Relaxed structures from a DFT study of a Si dangling bond (backed by three C) near the interface of SiO2 on the polar faces of 4H-SiC (model 3)

They can include metastable forms and reference structures, such as a clean host or a free molecule. Learned potentials proposed many of the starting structures, and made any amorphous part.

A reaction's end (C91H9O62Si119, net moment 1 μB), relaxed in r2SCAN:
281
Lattice="11.0972 0 0 -0.4268 11.089 0 -0.2774 0.1456 26.3739" pbc="T T T"
C 4.12 4.499 0.597
C 3.27 7.488 0.581
C 0.034 0.056 0.738
C 8.028 0.791 0.662
C 5.026 1.529 0.689
C 1.955 2.187 0.742
C 10.126 3.015 0.719
C 7.132 3.768 0.668
C 1.151 5.224 0.734
C 6.309 6.712 0.75
C 5.505 9.648 0.667
C 9.294 5.97 0.783
C 0.329 8.176 0.782
C 8.506 8.986 0.811
C 2.412 10.413 0.832
Si 3.712 2.755 1.225
Si 9.768 1.266 1.265
Si 6.734 2.03 1.3
Si 0.723 3.501 1.325
Si 8.845 4.245 1.312
Si 5.847 4.984 1.295
Si 2.862 5.742 1.256
Si 8.026 7.207 1.333
Si 5.009 7.944 1.291
Si 4.186 10.887 1.272
Si -0.108 6.459 1.358
Si 2.025 8.661 1.365
Si 10.226 9.449 1.397
Si 7.17 10.187 1.36
Si 1.621 0.547 1.611
C 9.726 1.278 3.191
C 6.724 2.024 3.19
C 3.719 2.763 3.156
C 0.744 3.5 3.22
C 8.851 4.239 3.207
C 5.856 4.982 3.186
C 2.881 5.732 3.169
C -0.101 6.461 3.242
C 8.013 7.219 3.22
C 5.006 7.943 3.189
C 7.162 10.165 3.232
C 4.166 10.89 3.189
C 2.036 8.668 3.253
C 10.174 9.428 3.275
C 1.611 0.545 3.401
Si 6.298 0.3 3.84
Si 8.436 2.511 3.828
Si 5.434 3.258 3.811
Si 2.455 4.003 3.819
Si 7.573 5.477 3.829
Si 4.58 6.217 3.823
Si 6.72 8.434 3.84
Si 3.341 1.05 3.877
Si 0.308 1.795 3.898
Si 10.562 4.738 3.852
Si 1.607 6.945 3.863
Si 9.723 7.698 3.871
Si 3.74 9.171 3.853
Si 0.764 9.888 3.937
Si 8.876 10.654 3.865
C 6.298 0.295 5.735
C 8.434 2.513 5.729
C 5.44 3.257 5.713
C 2.46 4.001 5.726
C 10.57 4.74 5.748
C 7.575 5.477 5.727
C 4.584 6.218 5.722
C 6.719 8.429 5.736
C 3.737 9.174 5.75
C 3.327 1.046 5.765
C 0.318 1.789 5.779
C 1.609 6.952 5.757
C 9.717 7.696 5.763
C 0.758 9.902 5.811
C 8.867 10.649 5.758
Si 6.721 2.023 6.345
Si 5.863 4.985 6.344
Si 1.608 0.554 6.4
Si 9.71 1.286 6.379
Si 3.739 2.775 6.364
Si 0.755 3.515 6.38
Si 8.861 4.244 6.352
Si 2.885 5.722 6.37
Si -0.098 6.466 6.384
Si 8.005 7.201 6.363
Si 5.012 7.937 6.366
Si 2.039 8.67 6.405
Si 10.141 9.416 6.408
Si 7.154 10.15 6.366
Si 4.169 10.895 6.378
C 6.719 2.019 8.229
C 3.731 2.773 8.247
C 8.869 4.249 8.235
C 5.861 4.986 8.232
C 8.011 7.203 8.249
C 1.603 0.555 8.295
C 9.714 1.281 8.256
C 0.759 3.514 8.271
C 2.881 5.724 8.263
C -0.093 6.475 8.276
C 5.008 7.934 8.257
C 2.033 8.675 8.296
C 10.143 9.42 8.3
C 7.154 10.141 8.255
C 4.16 10.892 8.261
Si 7.153 3.754 8.834
Si 10.987 0.058 8.929
Si 8.006 0.783 8.861
Si 5.002 1.537 8.87
Si 2.038 2.283 8.917
Si 10.144 3.004 8.874
Si 4.151 4.49 8.886
Si 1.178 5.24 8.912
Si 9.297 5.98 8.88
Si 6.306 6.713 8.867
Si 3.304 7.439 8.921
Si 0.327 8.197 8.944
Si 8.441 8.916 8.919
Si 5.442 9.658 8.883
Si 2.455 10.403 8.916
C 7.999 0.771 10.735
C 7.157 3.756 10.699
C 6.313 6.716 10.747
C 10.979 0.066 10.841
C 4.991 1.536 10.755
C 2.041 2.29 10.827
C 10.145 2.994 10.754
C 4.142 4.491 10.781
C 1.172 5.243 10.813
C 9.314 5.985 10.767
C 3.295 7.435 10.832
C 8.451 8.907 10.834
C 5.439 9.651 10.769
C 2.451 10.408 10.811
C 0.332 8.211 10.866
Si 6.718 2.023 11.286
Si 8.876 4.248 11.313
Si 5.871 4.987 11.31
Si 1.603 0.561 11.442
Si 9.663 1.294 11.428
Si 0.736 3.517 11.414
Si 8.019 7.161 11.438
Si 5.019 7.921 11.393
Si 7.15 10.14 11.39
Si 4.167 10.893 11.393
Si 3.757 2.781 11.469
Si 2.868 5.704 11.477
Si -0.09 6.48 11.466
Si 2.046 8.699 11.494
Si 10.145 9.44 11.517
C 6.712 2.003 13.096
C 8.902 4.26 13.136
C 5.853 4.992 13.127
C 1.603 0.594 13.326
C 0.705 3.523 13.296
C 5.024 7.887 13.268
C 7.136 10.116 13.265
C 4.186 10.889 13.277
C 9.61 1.305 13.355
C 2.862 5.682 13.439
C -0.066 6.492 13.388
C 8.023 7.116 13.368
C 2.077 8.727 13.431
C 3.788 2.787 13.451
C 10.151 9.466 13.483
Si 6.319 0.339 13.776
Si 0.236 1.8 13.847
Si 6.735 8.359 13.849
Si 3.358 1.03 13.921
Si 8.28 2.659 13.864
Si 5.644 3.306 13.895
Si 10.509 4.764 13.891
Si 7.533 5.271 13.887
Si 4.629 6.145 13.868
Si 2.385 3.92 14.046
Si 1.647 7.002 14.039
Si 9.711 7.689 14.019
Si 3.85 9.167 13.967
Si 8.774 10.667 14.002
Si 0.803 9.999 14.073
C 7.16 3.734 15.114
O 6.438 0.561 15.393
O 3.421 0.85 15.545
O 0.089 1.87 15.461
O 10.204 4.829 15.523
O 4.85 5.945 15.48
H 9.692 7.66 15.506
O 6.694 8.26 15.476
O 4.216 9.15 15.601
O 8.45 10.686 15.638
O 2.048 3.642 15.681
O 1.772 7.202 15.677
O 1.012 10.247 15.72
H 7.166 3.728 16.2
Si 1.013 2.65 16.527
Si 5.538 8.751 16.5
Si 7.1 11.108 16.458
Si 2.4 0.17 16.6
Si 10.507 4.883 17.108
Si 4.704 6.048 17.078
Si 1.86 6.758 17.231
O 1.704 1.449 17.344
H 8.879 8.395 17.344
O 6.286 9.959 17.286
O 7.904 1.206 17.468
O 0.004 3.433 17.521
O 0.578 5.882 17.503
O 3.169 5.865 17.492
O 5.197 7.538 17.514
O 5.51 4.866 17.803
O 2.73 10.532 17.814
O 9.316 5.484 18.033
O 1.832 7.855 18.419
Si 7.602 1.669 18.965
O 7.039 3.182 19.015
Si 5.725 4.104 19.21
O 10.516 7.641 19.439
Si 2.588 10.53 19.428
Si 9.629 6.264 19.45
O 4.468 3.172 19.629
O 6.531 0.681 19.693
Si 0.917 8.218 19.721
O 8.999 1.611 19.784
O 1.162 9.83 19.838
O 3.839 9.613 19.922
O 8.182 6.671 20.023
O 3.072 0.936 20.066
O 5.979 5.218 20.351
O 10.427 5.163 20.354
O 5.889 7.874 20.51
Si 3.851 2.179 20.764
Si 6.774 6.553 20.795
Si 4.784 8.933 21.044
O 1.37 7.622 21.169
Si 6.283 0.601 21.307
Si 9.056 1.691 21.392
O 5.032 1.547 21.679
O 2.922 3.046 21.756
O 9.415 3.187 21.839
Si 10.36 4.493 21.822
O 5.585 10.159 21.76
O 10.131 0.657 22.001
O 7.609 1.233 21.988
O 2.799 5.694 22.093
O 3.825 8.122 22.052
Si 2.476 7.272 22.299
O 7.104 6.39 22.377
O 0.696 4.139 22.45
Si 2.298 4.25 22.627
O 9.647 5.572 22.77
O 8.737 9.637 23.251
Si 8.259 6 23.429
Si 9.501 11.056 23.441
O 2.015 7.597 23.857
O -0.126 11.016 24.109
O 2.71 4.187 24.209
O 8.668 7.28 24.309
Si 8.056 8.742 24.417
O 9.032 0.834 24.46
O 7.781 4.907 24.491
O 6.45 8.618 24.517
O 5.284 4.142 24.6
O 7.139 2.431 24.657
O 3.958 9.116 24.68
O 5.961 11.105 24.657
O 4.079 6.41 24.752
Si 3.167 7.735 25.046
Si 3.92 4.827 25.104
Si 7.593 0.994 25.183
Si 6.761 3.88 25.189
Si 5.384 9.677 25.185
Si 0.821 0.393 25.557
O 1.361 1.967 25.695
O 8.539 9.443 25.785
O 1.745 10.548 25.78
H 4.755 1.657 25.964
H 9.882 3.184 25.994
H 0.82 5.364 26.009
H 6.05 6.857 26.029
H 9.052 6.13 26.068
H 0.052 8.333 26.057

A reaction's end (C91H9O62Si119, net moment 1 μB), relaxed in HSE06:
281
Lattice="11.0972 0 0 -0.4268 11.089 0 -0.2774 0.1456 26.3739" pbc="T T T"
C 4.115 4.497 0.615
C 3.27 7.486 0.59
C 8.028 0.792 0.678
C 5.024 1.528 0.707
C 10.124 3.016 0.737
C 7.127 3.766 0.689
C 5.504 9.648 0.684
C 0.033 0.057 0.754
C 1.951 2.185 0.753
C 1.148 5.223 0.751
C 9.291 5.971 0.799
C 6.307 6.712 0.767
C 0.328 8.175 0.797
C 8.508 8.984 0.819
C 2.406 10.414 0.836
Si 3.708 2.753 1.244
Si 9.767 1.267 1.282
Si 6.731 2.029 1.317
Si 0.721 3.5 1.344
Si 8.842 4.246 1.328
Si 5.841 4.984 1.311
Si 2.86 5.743 1.27
Si 5.006 7.943 1.305
Si 4.181 10.887 1.287
Si -0.111 6.459 1.374
Si 8.024 7.208 1.352
Si 2.025 8.661 1.375
Si 10.225 9.449 1.412
Si 7.171 10.185 1.372
Si 1.621 0.547 1.626
C 9.724 1.278 3.203
C 6.722 2.023 3.203
C 3.716 2.763 3.168
C 0.741 3.501 3.233
C 8.849 4.239 3.219
C 5.853 4.982 3.198
C 2.879 5.733 3.18
C 8.011 7.218 3.234
C 5.003 7.943 3.2
C 7.161 10.164 3.242
C 4.163 10.889 3.2
C -0.103 6.462 3.255
C 2.035 8.668 3.261
C 10.172 9.428 3.287
C 1.609 0.545 3.415
Si 6.296 0.299 3.848
Si 8.434 2.511 3.838
Si 5.431 3.257 3.82
Si 2.453 4.004 3.828
Si 7.571 5.477 3.838
Si 4.578 6.218 3.832
Si 6.717 8.434 3.849
Si 3.34 1.05 3.886
Si 0.306 1.795 3.907
Si 10.56 4.738 3.862
Si 1.605 6.946 3.871
Si 9.721 7.698 3.88
Si 3.737 9.171 3.861
Si 0.763 9.887 3.946
Si 8.874 10.654 3.873
C 6.296 0.295 5.738
C 8.432 2.513 5.733
C 5.437 3.257 5.717
C 2.457 4.002 5.73
C 7.573 5.477 5.732
C 4.582 6.218 5.726
C 6.716 8.429 5.74
C 3.325 1.047 5.769
C 0.316 1.79 5.784
C 10.568 4.741 5.753
C 1.606 6.953 5.761
C 9.715 7.697 5.769
C 3.734 9.175 5.753
C 0.756 9.902 5.816
C 8.865 10.649 5.763
Si 6.719 2.024 6.345
Si 5.861 4.985 6.345
Si 1.607 0.555 6.401
Si 9.709 1.286 6.38
Si 3.736 2.776 6.364
Si 0.753 3.516 6.382
Si 8.859 4.245 6.354
Si 2.883 5.722 6.371
Si -0.1 6.466 6.386
Si 8.003 7.202 6.364
Si 5.009 7.937 6.367
Si 2.036 8.67 6.407
Si 10.139 9.416 6.41
Si 7.152 10.149 6.366
Si 4.167 10.895 6.378
C 6.717 2.02 8.225
C 3.728 2.774 8.244
C 8.868 4.25 8.234
C 5.858 4.986 8.229
C 8.009 7.204 8.246
C 1.601 0.556 8.292
C 9.713 1.282 8.252
C 0.757 3.515 8.269
C 2.878 5.725 8.259
C -0.095 6.476 8.275
C 5.004 7.934 8.253
C 2.03 8.676 8.294
C 10.141 9.421 8.299
C 7.153 10.141 8.252
C 4.158 10.892 8.257
Si 7.152 3.755 8.827
Si 10.985 0.06 8.925
Si 8.005 0.784 8.852
Si 4.998 1.538 8.861
Si 2.036 2.284 8.913
Si 10.142 3.005 8.87
Si 4.148 4.49 8.88
Si 1.176 5.24 8.907
Si 9.294 5.981 8.877
Si 6.303 6.713 8.859
Si 3.301 7.439 8.915
Si 0.324 8.197 8.941
Si 8.439 8.916 8.915
Si 5.44 9.658 8.875
Si 2.453 10.403 8.909
C 8 0.773 10.72
C 4.987 1.537 10.74
C 10.143 2.995 10.748
C 7.157 3.758 10.688
C 6.309 6.717 10.733
C 10.977 0.068 10.832
C 2.039 2.291 10.819
C 4.138 4.491 10.77
C 1.171 5.243 10.804
C 9.312 5.987 10.762
C 3.291 7.435 10.822
C 8.449 8.906 10.827
C 5.437 9.652 10.757
C 2.448 10.408 10.801
C 0.329 8.211 10.86
Si 6.716 2.023 11.262
Si 8.875 4.25 11.304
Si 5.868 4.988 11.291
Si 1.6 0.562 11.429
Si 9.661 1.296 11.419
Si 0.733 3.519 11.404
Si 8.014 7.16 11.429
Si 5.015 7.921 11.376
Si 7.15 10.144 11.369
Si 4.166 10.894 11.375
Si 3.756 2.781 11.456
Si 2.867 5.705 11.466
Si -0.093 6.479 11.457
Si 2.042 8.7 11.481
Si 10.142 9.44 11.507
C 6.71 2.002 13.067
C 8.904 4.262 13.126
C 5.848 4.992 13.104
C 5.017 7.89 13.248
C 7.137 10.122 13.237
C 1.602 0.596 13.31
C 9.605 1.31 13.345
C 0.705 3.526 13.285
C 4.186 10.89 13.255
C 3.792 2.786 13.429
C 2.861 5.683 13.425
C -0.062 6.487 13.378
C 8.005 7.11 13.359
C 2.072 8.729 13.411
C 10.15 9.477 13.47
Si 6.319 0.341 13.749
Si 0.236 1.803 13.832
Si 8.273 2.659 13.84
Si 4.63 6.146 13.848
Si 6.725 8.374 13.816
Si 3.358 1.03 13.9
Si 5.643 3.303 13.863
Si 10.508 4.763 13.892
Si 7.524 5.263 13.869
Si 3.842 9.171 13.942
Si 2.39 3.918 14.023
Si 1.648 7.005 14.025
Si 9.706 7.691 13.976
Si 8.768 10.672 13.988
Si 0.805 10.001 14.057
C 7.148 3.722 15.077
O 6.445 0.567 15.364
O 0.101 1.872 15.445
O 6.672 8.341 15.437
O 3.429 0.844 15.521
O 10.21 4.821 15.528
O 4.868 5.948 15.457
O 4.19 9.161 15.577
O 8.443 10.686 15.62
O 2.068 3.631 15.653
O 1.78 7.217 15.658
O 1.024 10.247 15.7
H 7.148 3.715 16.161
H 7.699 6.737 16.362
Si 7.095 11.111 16.436
Si 1.041 2.642 16.501
Si 5.513 8.783 16.473
Si 2.414 0.163 16.578
H 7.78 6.092 16.721
Si 10.546 4.869 17.11
Si 4.716 6.06 17.052
Si 1.873 6.773 17.211
O 1.724 1.441 17.318
O 6.263 9.979 17.269
O 7.904 1.202 17.451
O 0.059 3.429 17.511
O 0.595 5.895 17.475
O 3.181 5.881 17.461
O 5.196 7.556 17.474
O 5.506 4.878 17.796
O 2.738 10.533 17.802
O 9.384 5.418 18.095
O 1.844 7.856 18.409
Si 7.602 1.664 18.947
O 7.033 3.174 18.985
Si 5.731 4.107 19.196
O 10.538 7.638 19.43
Si 2.599 10.533 19.415
Si 9.665 6.256 19.478
O 4.475 3.184 19.631
O 6.533 0.682 19.677
Si 0.935 8.221 19.713
O 8.995 1.598 19.769
O 1.174 9.832 19.823
O 3.842 9.611 19.917
O 8.206 6.68 20.006
O 3.083 0.94 20.05
O 6.013 5.218 20.331
O 10.455 5.199 20.427
O 5.904 7.868 20.505
Si 3.857 2.182 20.755
Si 6.801 6.553 20.779
Si 4.794 8.927 21.03
O 1.392 7.636 21.163
Si 6.286 0.598 21.287
Si 9.059 1.675 21.376
O 5.035 1.54 21.663
O 5.593 10.157 21.737
O 2.935 3.047 21.754
O 9.434 3.166 21.813
Si 10.371 4.471 21.861
O 10.121 0.641 22.002
O 7.608 1.232 21.968
O 3.842 8.111 22.038
O 2.784 5.691 22.099
Si 2.489 7.273 22.296
O 7.139 6.378 22.355
O 0.706 4.105 22.475
Si 2.306 4.242 22.634
O 9.649 5.503 22.848
O 8.764 9.63 23.275
Si 8.255 5.989 23.445
Si 9.504 11.059 23.452
O 2.039 7.6 23.855
O -0.125 11.048 24.123
O 2.714 4.182 24.213
O 8.671 7.277 24.304
Si 8.071 8.74 24.434
O 9.021 0.82 24.469
O 7.726 4.938 24.52
O 6.466 8.634 24.535
O 5.266 4.105 24.63
O 7.16 2.439 24.676
O 3.974 9.104 24.694
O 5.953 11.113 24.684
O 4.081 6.396 24.77
Si 3.914 4.815 25.121
Si 3.179 7.727 25.054
Si 7.591 0.996 25.2
Si 6.748 3.876 25.213
Si 5.391 9.679 25.205
Si 0.82 0.403 25.575
O 1.361 1.972 25.727
O 8.551 9.419 25.81
O 1.741 10.56 25.803
H 4.753 1.657 25.983
H 9.881 3.185 26.014
H 0.816 5.361 26.027
H 6.049 6.858 26.047
H 9.045 6.134 26.084
H 0.048 8.332 26.074

A reaction's end (C91H9O62Si119, net moment 1 μB), relaxed in HSE06:
281
Lattice="11.0972 0 0 -0.4268 11.089 0 -0.2774 0.1456 26.3739" pbc="T T T"
C 4.112 4.499 0.612
C 3.269 7.488 0.592
C 8.028 0.793 0.678
C 5.023 1.53 0.708
C 10.124 3.018 0.737
C 7.127 3.768 0.685
C 5.503 9.65 0.685
C 0.033 0.059 0.755
C 1.951 2.187 0.754
C 1.148 5.225 0.753
C 9.291 5.973 0.797
C 6.306 6.714 0.768
C 0.329 8.177 0.798
C 8.508 8.984 0.819
C 2.406 10.416 0.837
Si 3.707 2.755 1.244
Si 9.767 1.27 1.282
Si 6.731 2.031 1.316
Si 0.721 3.502 1.345
Si 8.842 4.248 1.327
Si 5.84 4.986 1.309
Si 2.86 5.745 1.272
Si 5.006 7.945 1.306
Si 4.181 10.889 1.288
Si -0.11 6.461 1.375
Si 8.023 7.209 1.354
Si 2.025 8.662 1.377
Si 10.225 9.45 1.413
Si 7.171 10.187 1.371
Si 1.621 0.549 1.627
C 9.726 1.281 3.203
C 6.723 2.026 3.202
C 3.717 2.766 3.169
C 0.742 3.503 3.235
C 8.85 4.242 3.219
C 5.853 4.984 3.198
C 2.88 5.735 3.182
C 8.012 7.22 3.235
C 5.005 7.945 3.201
C 7.162 10.166 3.242
C 4.164 10.892 3.2
C -0.102 6.463 3.257
C 2.037 8.669 3.263
C 10.174 9.43 3.288
C 1.611 0.548 3.416
Si 6.297 0.303 3.846
Si 8.435 2.514 3.838
Si 5.432 3.26 3.821
Si 2.454 4.006 3.832
Si 7.571 5.479 3.839
Si 4.579 6.219 3.834
Si 6.719 8.435 3.849
Si 3.341 1.053 3.887
Si 0.307 1.798 3.908
Si 10.56 4.74 3.864
Si 1.607 6.947 3.874
Si 9.722 7.7 3.881
Si 3.739 9.172 3.861
Si 0.766 9.89 3.945
Si 8.877 10.658 3.873
C 6.297 0.3 5.736
C 8.434 2.516 5.734
C 5.439 3.261 5.718
C 2.458 4.005 5.735
C 7.574 5.478 5.734
C 4.584 6.219 5.729
C 6.719 8.43 5.74
C 3.328 1.052 5.771
C 0.319 1.793 5.785
C 10.569 4.743 5.756
C 1.61 6.953 5.766
C 9.718 7.699 5.77
C 3.738 9.176 5.754
C 0.763 9.906 5.814
C 8.868 10.654 5.761
Si 6.72 2.029 6.347
Si 5.863 4.987 6.349
Si 1.611 0.558 6.401
Si 9.713 1.292 6.38
Si 3.739 2.781 6.37
Si 0.753 3.518 6.388
Si 8.86 4.247 6.356
Si 2.887 5.723 6.378
Si -0.098 6.468 6.389
Si 8.006 7.202 6.367
Si 5.013 7.938 6.369
Si 2.04 8.672 6.407
Si 10.145 9.421 6.403
Si 7.153 10.154 6.359
Si 4.169 10.897 6.377
C 6.718 2.027 8.229
C 8.868 4.251 8.237
C 5.863 4.987 8.234
C 7.153 10.147 8.238
C 1.607 0.561 8.292
C 9.718 1.291 8.254
C 3.732 2.782 8.251
C 0.757 3.518 8.278
C 2.885 5.725 8.27
C -0.091 6.478 8.278
C 8.014 7.205 8.251
C 5.009 7.934 8.255
C 2.035 8.677 8.294
C 10.151 9.428 8.287
C 4.16 10.893 8.255
Si 8.009 0.787 8.842
Si 7.156 3.762 8.839
Si 10.991 0.066 8.92
Si 4.997 1.538 8.86
Si 2.039 2.289 8.917
Si 10.139 3.015 8.884
Si 4.16 4.495 8.9
Si 1.181 5.243 8.914
Si 9.3 5.975 8.883
Si 6.304 6.71 8.866
Si 3.305 7.441 8.919
Si 0.329 8.2 8.938
Si 8.447 8.931 8.889
Si 5.444 9.659 8.871
Si 2.455 10.404 8.91
C 8.005 0.775 10.704
C 4.982 1.532 10.735
C 7.16 3.759 10.706
C 6.316 6.71 10.744
C -0.113 0.079 10.826
C 2.042 2.298 10.823
C 10.134 3.011 10.773
C 4.161 4.496 10.803
C 1.178 5.247 10.81
C 9.316 5.978 10.77
C 3.295 7.435 10.826
C 8.464 8.935 10.778
C 5.441 9.65 10.752
C 2.449 10.407 10.803
C 0.334 8.213 10.856
Si 6.715 2.014 11.24
Si 7.157 10.148 11.348
Si 1.605 0.567 11.429
Si 9.662 1.299 11.414
Si 0.735 3.525 11.412
Si 8.86 4.253 11.363
Si 5.892 4.982 11.354
Si 8.032 7.205 11.366
Si 5.021 7.918 11.377
Si 4.166 10.888 11.374
Si 3.76 2.779 11.463
Si 2.872 5.706 11.478
Si -0.088 6.481 11.459
Si 2.047 8.698 11.488
Si 10.151 9.453 11.489
C 6.703 1.972 13.028
C 8.855 4.274 13.229
C 5.909 4.98 13.207
C 8.052 7.216 13.226
C 5.029 7.878 13.246
C 7.145 10.127 13.216
C 1.605 0.602 13.312
C 9.603 1.312 13.334
C 0.704 3.531 13.289
C 4.183 10.874 13.256
C 3.798 2.78 13.436
C 2.865 5.679 13.431
C -0.067 6.495 13.376
C 2.079 8.722 13.427
C 10.165 9.486 13.447
Si 6.319 0.318 13.735
Si 0.232 1.807 13.831
Si 6.745 8.385 13.783
Si 3.361 1.022 13.904
Si 8.242 2.608 13.856
Si 5.65 3.241 13.882
Si 10.512 4.77 13.912
Si 7.592 5.506 13.86
Si 4.634 6.137 13.873
Si 2.39 3.915 14.034
Si 1.646 6.997 14.039
Si 9.714 7.719 13.961
Si 3.858 9.154 13.953
Si 8.779 10.671 13.965
Si 0.81 10.006 14.053
C 7.003 3.117 15.233
H 7.607 5.579 15.334
O 6.433 0.464 15.358
O 0.078 1.882 15.442
H 9.628 7.664 15.44
O 6.725 8.258 15.406
O 3.425 0.836 15.525
O 10.278 4.846 15.544
O 4.799 5.935 15.481
O 4.241 9.115 15.582
O 8.469 10.676 15.598
O 2.055 3.63 15.665
O 1.755 7.175 15.681
O 1.014 10.249 15.698
H 7.057 3.331 16.29
Si 7.118 11.066 16.424
Si 1.011 2.649 16.508
Si 5.581 8.718 16.454
Si 2.4 0.168 16.581
Si 10.546 4.887 17.131
Si 4.719 6.04 17.076
Si 1.871 6.768 17.244
O 1.702 1.445 17.314
O 6.335 9.907 17.258
O 7.905 1.155 17.449
O 0.017 3.422 17.522
O 3.195 5.912 17.532
O 5.273 7.511 17.48
O 0.625 5.859 17.56
O 5.509 4.833 17.777
O 2.72 10.541 17.807
O 9.348 5.499 18.038
O 1.819 7.886 18.41
Si 7.604 1.629 18.941
O 7.044 3.144 18.974
Si 5.745 4.082 19.185
O 10.516 7.667 19.433
Si 2.587 10.541 19.42
Si 9.637 6.289 19.452
O 4.487 3.169 19.631
O 6.527 0.662 19.677
Si 0.916 8.239 19.72
O 8.998 1.563 19.762
O 1.163 9.847 19.841
O 3.833 9.622 19.918
O 8.185 6.709 19.997
O 3.073 0.947 20.056
O 6.024 5.204 20.309
O 10.416 5.203 20.381
O 5.869 7.854 20.505
Si 3.858 2.181 20.76
Si 6.784 6.551 20.77
Si 4.779 8.93 21.032
O 1.37 7.64 21.167
Si 6.284 0.591 21.288
Si 9.06 1.666 21.366
O 5.033 1.531 21.666
O 5.593 10.15 21.74
O 2.942 3.058 21.753
O 9.438 3.163 21.782
Si 10.36 4.479 21.82
O 10.123 0.64 22.006
O 7.608 1.23 21.962
O 3.818 8.133 22.045
O 2.785 5.705 22.095
O 7.121 6.37 22.346
Si 2.472 7.284 22.298
O 0.702 4.129 22.432
Si 2.3 4.255 22.621
O 9.634 5.503 22.814
O 8.761 9.631 23.277
Si 8.246 5.984 23.428
Si 9.502 11.059 23.455
O 2.028 7.603 23.861
O -0.128 11.048 24.126
O 2.702 4.192 24.205
O 8.664 7.271 24.288
Si 8.069 8.735 24.432
O 9.018 0.822 24.47
O 7.726 4.931 24.507
O 6.464 8.632 24.539
O 5.261 4.108 24.627
O 7.15 2.437 24.675
O 3.971 9.105 24.697
O 5.952 11.111 24.684
O 4.076 6.398 24.769
Si 3.906 4.817 25.116
Si 3.174 7.729 25.055
Si 7.588 0.996 25.2
Si 6.744 3.877 25.208
Si 5.389 9.678 25.206
Si 0.82 0.404 25.577
O 1.361 1.974 25.728
O 8.555 9.408 25.809
O 1.74 10.562 25.804
H 4.752 1.659 25.984
H 9.882 3.187 26.014
H 0.817 5.363 26.029
H 6.048 6.86 26.048
H 9.044 6.138 26.082
H 0.05 8.333 26.076
